Relaxed point defects in NbBiK2O6 (R-3)

Each is one defect in a periodic cell, named by the atoms that it adds and removes. Nearby atoms may have rearranged, and its site needn't be the most stable one. Unless it was free, the lattice is the bulk crystal's, which may come from another functional.

Bi in place of one K atom (Bi7K11Nb6O36, charge +3, atomic moments summing to 0.9 μB), loosely relaxed in r2SCAN:
60
Lattice="-8.3487 -4.8201 0 -8.3487 4.8201 0 0 3.2134 -12.0211" pbc="T T T"
Nb -11.151 0.001 -11.865
Nb -5.583 0.004 -11.808
O -8.701 3.191 -11.072
O -6.793 5.358 -11.069
O -9.617 5.923 -11.055
O -9.499 0.451 -10.947
O -12.366 1.207 -10.949
O -6.815 1.168 -10.906
O -14.323 3.176 -10.909
O -3.239 3.17 -10.938
O -12.313 5.315 -10.894
K -8.358 -1.664 -9.619
K -11.116 3.234 -9.614
K -5.639 3.26 -9.625
K -13.919 1.619 -8.668
K -8.369 1.586 -8.657
K -2.83 1.621 -8.612
O -7.33 -0.324 -7.173
O -16.112 1.655 -7.181
O -10.567 1.665 -7.18
O -12.815 3.446 -7.152
O -7.235 3.46 -7.175
O -4.551 4.514 -7.175
O -10.056 -1.374 -7.034
O -4.965 1.636 -7.036
O -10.116 4.547 -7.039
Bi -11.189 0.042 -6.027
Bi -5.614 -0.049 -6.018
Bi -8.325 4.826 -6.032
Bi -8.351 -1.624 -5.85
Bi -11.174 3.193 -5.842
Bi -5.595 3.233 -5.849
O -12.225 -1.249 -4.687
O -3.975 -0.299 -4.682
O -9.373 -0.059 -4.671
O -0.571 1.541 -4.688
O -6.438 1.567 -4.663
O -9.306 3.297 -4.671
O -6.746 4.507 -4.668
O -6.69 -1.242 -4.649
O -11.678 1.561 -4.648
Bi -8.373 1.596 -3.508
K -13.935 1.609 -3.396
K -2.804 1.605 -3.407
K -11.252 -0.051 -2.366
K -5.492 -0.062 -2.359
K -8.361 4.931 -2.369
O -8.111 0.067 -1.46
O -9.837 2.156 -1.451
O -7.166 2.6 -1.461
O -7.103 -2.677 -1.244
O -4.365 -2.165 -1.236
O -9.98 -2.129 -1.245
O -13.635 0.027 -1.245
O -2.447 0.046 -1.236
O -4.33 2.08 -1.246
Nb -8.384 -1.636 -0.311
Nb -11.169 3.239 -0.299
Nb -5.554 3.217 -0.315
Nb -8.371 1.613 -0.034

Bi in place of one K atom (Bi7K11Nb6O36, charge +1, atomic moments summing to 0.8 μB), loosely relaxed in r2SCAN:
60
Lattice="-8.3487 -4.8201 0 -8.3487 4.8201 0 0 3.2134 -12.0211" pbc="T T T"
Nb -8.353 4.822 -11.925
Nb -11.132 0.001 -11.808
Nb -5.568 0.004 -11.787
O -8.738 3.194 -10.959
O -6.747 5.306 -10.966
O -9.495 0.465 -10.892
O -12.351 1.193 -10.9
O -6.77 1.205 -10.883
O -14.363 3.18 -10.895
O -3.201 3.175 -10.883
O -12.28 5.269 -10.874
O -9.569 5.964 -10.946
K -8.373 -1.633 -9.569
K -11.101 3.207 -9.571
K -5.583 3.259 -9.572
K -13.917 1.626 -8.671
K -8.337 1.611 -8.65
K -2.801 1.595 -8.616
O -7.321 -0.332 -7.219
O -16.087 1.657 -7.214
O -10.538 1.666 -7.216
O -12.786 3.457 -7.208
O -7.202 3.472 -7.216
O -4.528 4.537 -7.208
O -10.035 -1.381 -7.1
O -4.959 1.657 -7.114
O -10.076 4.532 -7.11
Bi -11.156 0.038 -6.065
Bi -5.59 -0.035 -6.069
Bi -8.303 4.826 -6.065
Bi -8.339 -1.627 -5.879
Bi -11.155 3.208 -5.87
Bi -5.561 3.243 -5.876
O -12.174 -1.265 -4.717
O -6.668 -1.244 -4.682
O -3.956 -0.269 -4.709
O -9.35 -0.053 -4.729
O -0.579 1.537 -4.715
O -11.663 1.556 -4.677
O -6.415 1.58 -4.714
O -9.27 3.304 -4.717
O -6.709 4.538 -4.693
Bi -8.345 1.606 -3.63
K -13.907 1.623 -3.381
K -2.787 1.605 -3.377
K -11.201 -0.036 -2.381
K -5.5 -0.047 -2.379
K -8.341 4.907 -2.385
O -8.022 0.041 -1.327
O -9.873 2.108 -1.319
O -7.162 2.674 -1.337
O -7.108 -2.727 -1.195
O -9.967 -2.101 -1.198
O -4.377 -2.115 -1.186
O -13.558 0.031 -1.198
O -2.398 0.038 -1.19
O -4.334 2.057 -1.202
Nb -8.356 -1.599 -0.278
Nb -11.125 3.217 -0.265
Nb -5.571 3.206 -0.288

Bi in place of one Nb atom (Bi7K12Nb5O36, charge -2), loosely relaxed in r2SCAN:
60
Lattice="-8.3487 -4.8201 0 -8.3487 4.8201 0 0 3.2134 -12.0211" pbc="T T T"
Nb -13.848 4.783 -11.809
Nb -2.844 4.78 -11.812
Nb -8.35 4.893 -11.811
O -12.402 1.134 -10.855
O -3.404 3.092 -10.94
O -14.281 3.153 -10.859
O -12.106 5.145 -10.936
O -6.726 5.34 -10.86
O -9.53 6.221 -10.937
O -9.723 0.279 -10.654
O -6.497 1.098 -10.663
O -8.815 3.459 -10.66
K -8.245 -1.601 -9.62
K -11.179 3.105 -9.645
K -5.621 3.314 -9.635
K -2.789 1.609 -8.777
K -13.918 1.601 -8.705
K -8.331 1.615 -8.701
O -10.529 1.642 -7.27
O -12.794 3.472 -7.266
O -10.079 4.527 -7.266
O -10.012 -1.383 -7.216
O -7.308 -0.295 -7.22
O -16.08 1.656 -7.222
O -4.957 1.651 -7.249
O -7.223 3.476 -7.24
O -4.508 4.52 -7.244
Bi -11.118 0.001 -6.1
Bi -5.562 -0.003 -6.1
Bi -8.361 4.825 -6.097
Bi -11.128 3.213 -5.97
Bi -8.351 -1.609 -5.909
Bi -5.562 3.21 -5.942
O -12.195 -1.264 -4.777
O -6.593 -1.347 -4.793
O -3.907 -0.278 -4.808
O -9.443 -0.21 -4.792
O -11.712 1.571 -4.808
O -6.125 1.555 -4.774
O -0.643 1.564 -4.78
O -9.416 3.522 -4.806
O -6.717 4.533 -4.783
K -13.84 1.479 -3.318
K -2.927 1.603 -3.319
K -8.276 1.728 -3.319
K -5.621 -0.162 -2.405
K -10.958 0.032 -2.405
K -8.457 4.94 -2.405
O -6.929 -2.98 -1.163
O -10.235 -2.159 -1.169
O -4.381 -2.104 -1.214
O -2.406 0.024 -1.209
O -7.886 0.298 -1.169
O -9.901 2.083 -1.217
O -7.241 3.025 -1.153
O -13.22 -0.064 -1.146
O -4.566 1.842 -1.147
Nb -5.563 3.212 -0.266
Nb -11.132 3.211 -0.24
Bi -8.347 -1.61 -0.117

Bi in place of one Nb atom (Bi7K12Nb5O36, charge -1, atomic moments summing to 0.9 μB), loosely relaxed in r2SCAN:
60
Lattice="-8.3487 -4.8201 0 -8.3487 4.8201 0 0 3.2134 -12.0211" pbc="T T T"
Nb -13.851 4.779 -11.806
Nb -2.845 4.786 -11.806
Nb -8.345 4.893 -11.806
O -3.325 3.125 -10.899
O -12.173 5.194 -10.899
O -9.542 6.137 -10.895
O -9.624 0.327 -10.753
O -12.387 1.141 -10.842
O -6.597 1.141 -10.754
O -14.287 3.159 -10.846
O -8.816 3.351 -10.756
O -6.726 5.329 -10.846
K -8.278 -1.608 -9.578
K -11.168 3.145 -9.601
K -5.601 3.281 -9.595
K -13.914 1.601 -8.657
K -8.338 1.615 -8.67
K -2.791 1.608 -8.71
O -10.545 1.643 -7.271
O -4.978 1.652 -7.255
O -12.786 3.485 -7.265
O -10.071 4.511 -7.267
O -10.002 -1.366 -7.226
O -7.302 -0.304 -7.229
O -16.094 1.654 -7.231
O -7.216 3.484 -7.246
O -4.504 4.505 -7.249
Bi -11.125 0.001 -6.1
Bi -5.563 0 -6.099
Bi -8.355 4.822 -6.096
Bi -11.129 3.212 -5.959
Bi -8.347 -1.61 -5.911
Bi -5.563 3.211 -5.935
O -12.197 -1.265 -4.772
O -6.603 -1.321 -4.783
O -3.908 -0.276 -4.801
O -9.461 -0.235 -4.785
O -11.713 1.569 -4.798
O -6.122 1.557 -4.768
O -0.617 1.56 -4.774
O -9.415 3.523 -4.797
O -6.717 4.53 -4.775
K -13.878 1.529 -3.362
K -2.865 1.61 -3.357
K -8.298 1.671 -3.359
K -5.571 -0.106 -2.437
K -11.037 0.051 -2.439
K -8.427 4.87 -2.437
O -6.991 -2.952 -1.175
O -10.19 -2.105 -1.173
O -4.38 -2.103 -1.197
O -2.402 0.026 -1.192
O -7.864 0.234 -1.174
O -9.899 2.078 -1.197
O -7.223 2.91 -1.151
O -13.335 -0.024 -1.149
O -4.479 1.917 -1.149
Bi -8.346 -1.609 -0.159
Nb -11.13 3.212 -0.237
Nb -5.563 3.21 -0.232
